Relaxed structures: SrAuIn2Ge

In SrAuIn2Ge, every Au atom was replaced by Cu, Ag or Hg. Each began in the structure of SrAuIn2Ge, and the atoms and the lattice relaxed within its symmetry.

SrAuIn2Ge (I4mm), relaxed in rev-vdW-DF2 (VASP):
{"group": "I4mm", "cell": {"a": 4.556, "c": 11.998}, "sites": [["Au", "2a", 0, 0, 0.6112], ["Ge", "2a", 0, 0, 0.4007], ["In", "4b", 0, 0.5, 0.2499], ["Sr", "2a", 0, 0, 0.001]]}

SrCuIn2Ge (I4mm), relaxed in rev-vdW-DF2 (VASP):
{"group": "I4mm", "cell": {"a": 4.488, "c": 11.514}, "sites": [["Cu", "2a", 0, 0, 0.6166], ["Ge", "2a", 0, 0, 0.4086], ["In", "4b", 0, 0.5, 0.2446], ["Sr", "2a", 0, 0, 0.9983]]}

SrAgIn2Ge (I4mm), relaxed in rev-vdW-DF2 (VASP):
{"group": "I4mm", "cell": {"a": 4.547, "c": 12.102}, "sites": [["Ag", "2a", 0, 0, 0.6118], ["Ge", "2a", 0, 0, 0.4008], ["In", "4b", 0, 0.5, 0.2506], ["Sr", "2a", 0, 0, 0.999]]}

SrHgIn2Ge (I4mm), relaxed in rev-vdW-DF2 (VASP):
{"group": "I4mm", "cell": {"a": 4.759, "c": 11.933}, "sites": [["Ge", "2a", 0, 0, 0.39], ["Hg", "2a", 0, 0, 0.6113], ["In", "4b", 0, 0.5, 0.2548], ["Sr", "2a", 0, 0, 0.0019]]}

SrHgIn2Ge (I4mm), relaxed in BEEF-vdW (VASP):
{"group": "I4mm", "cell": {"a": 4.828, "c": 12.423}, "sites": [["Ge", "2a", 0, 0, 0.3902], ["Hg", "2a", 0, 0, 0.6086], ["In", "4b", 0, 0.5, 0.2558], ["Sr", "2a", 0, 0, 0.0024]]}

SrHgIn2Ge (I4mm), relaxed in HSE06 (our DFT code):
{"group": "I4mm", "cell": {"a": 4.763, "c": 11.847}, "sites": [["Ge", "2a", 0, 0, 0.3895], ["Hg", "2a", 0, 0, 0.6119], ["In", "4b", 0, 0.5, 0.2547], ["Sr", "2a", 0, 0, 0.0019]]}

SrCuIn2Ge (I4mm), held on the lattice of SrAuIn2Ge, relaxed in rev-vdW-DF2 (VASP):
{"group": "I4mm", "cell": {"a": 4.556, "c": 12.001}, "sites": [["Cu", "2a", 0, 0, 0.6152], ["Ge", "2a", 0, 0, 0.4089], ["In", "4b", 0, 0.5, 0.2449], ["Sr", "2a", 0, 0, 0.9989]]}
